Relaxed crystal structures

ZnAuF3 (P42/mmc), relaxed in r2SCAN:
{"group": "P4_2/mmc", "cell": {"a": 3.613, "c": 13.088}, "sites": [["Zn", "2c", 0, 0.5, 0], ["Au", "2e", 0, 0, 0.25], ["F", "2b", 0.5, 0.5, 0], ["F", "4g", 0, 0, 0.0967]]}

ZnAuF3 (Pmma), relaxed in r2SCAN:
{"group": "Pmma", "cell": {"a": 7.142, "b": 3.132, "c": 6.623}, "sites": [["Zn", "2a", 0, 0, 0], ["Au", "2d", 0, 0.5, 0.5], ["F", "2e", 0.25, 0, 0.8981], ["F", "4j", 0.0582, 0.5, 0.199]]}

ZnAuF3 (P21/m), relaxed in r2SCAN:
{"group": "P2_1/m", "cell": {"a": 9.003, "b": 3.134, "c": 4.975, "beta": 98.92}, "sites": [["Zn", "2e", 0.8603, 0.25, 0.072], ["Au", "2e", 0.4954, 0.25, 0.2484], ["F", "2e", -0.0078, 0.75, 0.2095], ["F", "2e", 0.7385, 0.75, 0.8655], ["F", "2e", 0.7252, 0.25, 0.343]]}

ZnAuF3 (Pmn21), relaxed in r2SCAN:
{"group": "Pmn2_1", "cell": {"a": 3.135, "b": 8.661, "c": 4.94}, "sites": [["Zn", "2a", 0, 0.8748, 0], ["Au", "2a", 0, 0.4885, 0.6965], ["F", "2a", 0, 0.0092, 0.333], ["F", "2a", 0, 0.7247, 0.7022], ["F", "2a", 0, 0.2466, 0.6764]]}

ZnAuF3 (Pca21), relaxed in r2SCAN:
{"group": "Pca2_1", "cell": {"a": 5.856, "b": 8.732, "c": 5.225}, "sites": [["Zn", "4a", 0.9093, 0.8734, 0.25], ["Au", "4a", 0.1271, 0.4945, 0.0909], ["F", "4a", 0.1392, 0.0102, 0.4174], ["F", "4a", 0.1264, 0.729, 0.1049], ["F", "4a", 0.1445, 0.2549, 0.0731]]}

ZnAuF3 (P31m), relaxed in r2SCAN:
{"group": "P31m", "cell": {"a": 5.254, "c": 8.538}, "sites": [["Zn", "1a", 0, 0, 0.885], ["Zn", "2b", "1/3", "2/3", 0.1346], ["Au", "3c", 0.663, 0, 0.5248], ["F", "3c", 0.3231, 0, 0.0294], ["F", "3c", 0.6825, 0, 0.7618], ["F", "3c", 0.6265, 0, 0.279]]}

Zn3Au10F8 (P2/m), no spin, relaxed in r2SCAN:
{"group": "P2/m", "cell": {"a": 20.559, "b": 3.055, "c": 4.888, "beta": 91.26}, "sites": [["Zn", "1a", 0, 0, 0], ["Zn", "2n", 0.1105, 0.5, 0.5091], ["F", "2m", 0.0603, 0, 0.3353], ["F", "2n", 0.0502, 0.5, 0.8307], ["F", "2m", 0.1639, 0, 0.6827], ["F", "2n", 0.1731, 0.5, 0.2084], ["Au", "2m", 0.2723, 0, 0.6502], ["Au", "2n", 0.274, 0.5, 0.1478], ["Au", "2m", 0.3855, 0, 0.3333], ["Au", "2n", 0.3851, 0.5, 0.8326], ["Au", "1d", 0.5, 0, 0], ["Au", "1h", 0.5, 0.5, 0.5]]}

Zn3Au2F12 (P-1), no spin, relaxed in r2SCAN:
{"group": "P-1", "cell": {"a": 15.226, "b": 3.242, "c": 4.644, "alpha": 91.92, "beta": 99.82, "gamma": 87.47}, "sites": [["Zn", "1a", 0, 0, 0], ["Zn", "2i", 0.1534, 0.4735, 0.582], ["F", "2i", 0.0941, 0.9753, 0.3579], ["F", "2i", 0.059, 0.4902, 0.8328], ["F", "2i", 0.2088, -0.0218, 0.8425], ["F", "2i", 0.2539, 0.4433, 0.3774], ["Au", "2i", 0.3258, 0.1391, 0.1053], ["F", "2i", 0.4307, 0.3098, 0.3402], ["F", "2i", 0.3882, 0.8634, 0.8341]]}

ZnAuF3 (P-1), relaxed in r2SCAN:
{"group": "P-1", "cell": {"a": 5.67, "b": 5.304, "c": 35.109, "alpha": 87.11, "beta": 90.96, "gamma": 90.47}, "sites": [["Au", "2i", 0.8383, 0.751, 0.0082], ["F", "2i", 0.935, 0.2284, 0.0316], ["F", "2i", 0.4054, 0.1844, 0.0306], ["F", "2i", 0.1034, 0.7054, 0.0442], ["F", "2i", 0.6059, 0.72, 0.0487], ["Zn", "2i", 0.3482, 0.9117, 0.0735], ["F", "2i", 0.3798, 0.5615, 0.1092], ["F", "2i", 0.8913, 0.561, 0.1137], ["F", "2i", 0.5726, 0.05, 0.1099], ["F", "2i", 0.088, 0.0205, 0.1043], ["Au", "2i", 0.1496, 0.415, 0.1431], ["Zn", "2i", 0.8288, 0.9034, 0.1369], ["F", "2i", 0.8973, 0.2762, 0.1766], ["F", "2i", 0.4004, 0.2612, 0.177], ["F", "2i", 0.6011, 0.7524, 0.179], ["F", "2i", 0.0738, 0.8295, 0.1784], ["Zn", "2i", 0.3422, 0.9192, 0.2093], ["Zn", "2i", 0.6637, 0.4372, 0.2108], ["F", "2i", 0.1319, 0.0924, 0.2462], ["F", "2i", 0.624, 0.0903, 0.238], ["F", "2i", 0.3879, 0.5828, 0.2399], ["F", "2i", 0.8911, 0.5886, 0.2464], ["Zn", "2i", 0.8577, 0.9144, 0.2744], ["Zn", "2i", 0.1665, 0.411, 0.2765], ["F", "2i", 0.8969, 0.2289, 0.3055], ["F", "2i", 0.4022, 0.2368, 0.3111], ["F", "2i", 0.6318, 0.7374, 0.3102], ["F", "2i", 0.1307, 0.7315, 0.3056], ["Zn", "2i", 0.3629, 0.8938, 0.34], ["Zn", "2i", 0.679, 0.3971, 0.3402], ["F", "2i", 0.1409, -0.0024, 0.3779], ["F", "2i", 0.9134, 0.5006, 0.3777], ["F", "2i", 0.6232, 0.0669, 0.3724], ["F", "2i", 0.4269, 0.5681, 0.3727], ["Au", "2i", 0.0732, 0.1056, 0.4347], ["Au", "2i", 0.5744, 0.0987, 0.4346], ["Au", "2i", 0.327, 0.5941, 0.4341], ["Au", "2i", 0.8254, 0.6099, 0.434], ["Au", "2i", 0.1269, 0.7464, 0.5], ["Au", "2i", 0.627, 0.7521, 0.4997]]}

ZnAuF3 (Pmmm), relaxed in r2SCAN:
{"group": "Pmmm", "cell": {"a": 3.15, "b": 3.764, "c": 6.819}, "sites": [["Zn", "1a", 0, 0, 0], ["Au", "1d", 0.5, 0, 0.5], ["F", "1e", 0, 0.5, 0], ["F", "2s", 0.5, 0, 0.2031]]}

ZnAuF3 (Pbca), relaxed in r2SCAN:
{"group": "Pbca", "cell": {"a": 17.454, "b": 5.856, "c": 5.209}, "sites": [["Zn", "8c", 0.1866, 0.9105, 0.8927], ["Au", "8c", 0.9969, 0.1264, 0.7545], ["F", "8c", 0.2545, 0.1409, 0.0606], ["F", "8c", 0.1142, 0.1226, 0.7371], ["F", "8c", 0.3771, 0.1428, 0.7184]]}

ZnAuF3 (Pca21), relaxed in r2SCAN+rVV10:
{"group": "Pca2_1", "cell": {"a": 5.787, "b": 8.724, "c": 5.162}, "sites": [["Zn", "4a", 0.9133, 0.8723, 0.25], ["Au", "4a", 0.127, 0.4948, 0.0882], ["F", "4a", 0.1433, 0.0091, 0.4191], ["F", "4a", 0.1297, 0.7297, 0.0947], ["F", "4a", 0.1416, 0.255, 0.0763]]}

ZnAuF3 (P-1), relaxed in r2SCAN:
{"group": "P-1", "cell": {"a": 5.723, "b": 5.22, "c": 35.349, "alpha": 86.55, "beta": 87.17, "gamma": 90.2}, "sites": [["Au", "2i", 0.826, 0.7562, 1], ["F", "2i", 0.9542, 0.1922, 0.0419], ["F", "2i", 0.4408, 0.1857, 0.0344], ["F", "2i", 0.0873, 0.7049, 0.0314], ["F", "2i", 0.596, 0.6765, 0.0437], ["Au", "2i", 0.4156, 0.9107, 0.0773], ["F", "2i", 0.3927, 0.6351, 0.1154], ["F", "2i", 0.2257, 0.1186, 0.1094], ["F", "2i", 0.8889, 0.6951, 0.1141], ["F", "2i", 0.708, 0.1811, 0.116], ["Zn", "2i", 0.9417, 0.9811, 0.1454], ["Zn", "2i", 0.6669, 0.4802, 0.1462], ["F", "2i", 0.9268, 0.301, 0.1761], ["F", "2i", 0.4169, 0.3103, 0.1816], ["F", "2i", 0.67, 0.7994, 0.1781], ["F", "2i", 0.1683, 0.8117, 0.1814], ["Zn", "2i", 0.4349, 0.9654, 0.211], ["Zn", "2i", 0.1332, 0.4663, 0.2109], ["F", "2i", 0.6568, 0.1173, 0.2465], ["F", "2i", 0.1623, 0.1237, 0.2422], ["F", "2i", 0.8908, 0.6156, 0.2466], ["F", "2i", 0.3855, 0.6235, 0.2424], ["Zn", "2i", 0.9202, 0.9372, 0.2758], ["Zn", "2i", 0.6081, 0.4369, 0.2758], ["F", "2i", 0.8673, 0.2521, 0.3068], ["F", "2i", 0.3677, 0.2613, 0.3119], ["F", "2i", 0.6417, 0.7526, 0.3066], ["F", "2i", 0.1367, 0.7603, 0.3121], ["Zn", "2i", 0.4047, 0.915, 0.3402], ["Zn", "2i", 0.0832, 0.414, 0.3407], ["F", "2i", 0.6159, 0.0206, 0.3782], ["F", "2i", 0.8492, 0.5182, 0.3791], ["F", "2i", 0.1367, 0.0822, 0.3736], ["F", "2i", 0.333, 0.5847, 0.3738], ["Au", "2i", 0.6813, 0.1156, 0.4347], ["Au", "2i", 0.1814, 0.1149, 0.4348], ["Au", "2i", 0.4305, 0.6085, 0.4337], ["Au", "2i", 0.9319, 0.6221, 0.4348], ["Au", "2i", 0.125, 0.7521, 0.5001], ["Au", "2i", 0.6238, 0.7472, 0.4996]]}

ZnAuF3 (P-1), relaxed in r2SCAN:
{"group": "P-1", "cell": {"a": 5.746, "b": 5.185, "c": 35.727, "alpha": 89.88, "beta": 94, "gamma": 88.48}, "sites": [["Au", "2i", 0.811, 0.7466, 0.0099], ["F", "2i", 0.9454, 0.2219, 0.0236], ["F", "2i", 0.4113, 0.1833, 0.0328], ["F", "2i", 0.0555, 0.7057, 0.0505], ["F", "2i", 0.5608, 0.6949, 0.0433], ["Zn", "2i", 0.3381, 0.909, 0.0721], ["F", "2i", 0.3672, 0.652, 0.1128], ["F", "2i", 0.8694, 0.5864, 0.1157], ["F", "2i", 0.6215, 0.074, 0.104], ["F", "2i", 0.1384, 0.1288, 0.1015], ["Au", "2i", 0.8171, 0.9023, 0.1429], ["Zn", "2i", 0.1844, 0.4097, 0.1346], ["F", "2i", 0.791, 0.2163, 0.1735], ["F", "2i", 0.3006, 0.2168, 0.1805], ["F", "2i", 0.0302, 0.7226, 0.1803], ["F", "2i", 0.5124, 0.696, 0.1857], ["Zn", "2i", 0.2854, 0.8866, 0.2141], ["Zn", "2i", 0.5849, 0.3794, 0.2129], ["F", "2i", 0.0618, 0.0468, 0.2473], ["F", "2i", 0.5647, 0.0552, 0.2427], ["F", "2i", 0.3242, 0.5456, 0.2446], ["F", "2i", 0.8282, 0.5449, 0.2478], ["Zn", "2i", 0.8036, 0.8755, 0.278], ["Zn", "2i", 0.1142, 0.3754, 0.2778], ["F", "2i", 0.8592, 0.2041, 0.3075], ["F", "2i", 0.3622, 0.2102, 0.3126], ["F", "2i", 0.5889, 0.7112, 0.3125], ["F", "2i", 0.0849, 0.7065, 0.3079], ["Zn", "2i", 0.3265, 0.879, 0.3416], ["Zn", "2i", 0.6466, 0.3747, 0.3421], ["F", "2i", 0.1189, 1.01, 0.3782], ["F", "2i", 0.8841, 0.5045, 0.3787], ["F", "2i", 0.5999, 0.0545, 0.3739], ["F", "2i", 0.3992, 0.5585, 0.3739], ["Au", "2i", 0.0644, 0.1, 0.4352], ["Au", "2i", 0.5651, 0.0988, 0.4351], ["Au", "2i", 0.3153, 0.5949, 0.4343], ["Au", "2i", 0.814, 0.6033, 0.435], ["Au", "2i", 0.1258, 0.7493, 0.4999], ["Au", "2i", 0.6251, 0.7497, 0.4998]]}

ZnAuF3 (P21/c), relaxed in r2SCAN:
{"group": "P2_1/c", "cell": {"a": 26.723, "b": 5.742, "c": 5.127, "beta": 91.13}, "sites": [["Zn", "4e", 0.0472, 0.0933, 0.3697], ["Zn", "4e", 0.1339, 0.5903, 0.3801], ["Zn", "4e", 0.22, 0.084, 0.3931], ["Au", "4e", 0.3205, 0.502, 0.3402], ["Au", "4e", 0.4564, 0.1175, 0.0614], ["Au", "4e", 0.4571, 0.6176, 0.0644], ["F", "4e", 0.0059, 0.1458, 0.6963], ["F", "4e", 0.0867, 0.132, 0.0449], ["F", "4e", 0.0938, 0.635, 0.0454], ["F", "4e", 0.1743, 0.6398, 0.7145], ["F", "4e", 0.1799, 0.1425, 0.7207], ["F", "4e", 0.2613, 0.1413, 0.0676], ["F", "4e", 0.2676, 0.623, 0.0724], ["F", "4e", 0.373, 0.1267, 0.0951], ["F", "4e", 0.3753, 0.6348, 0.1079]]}
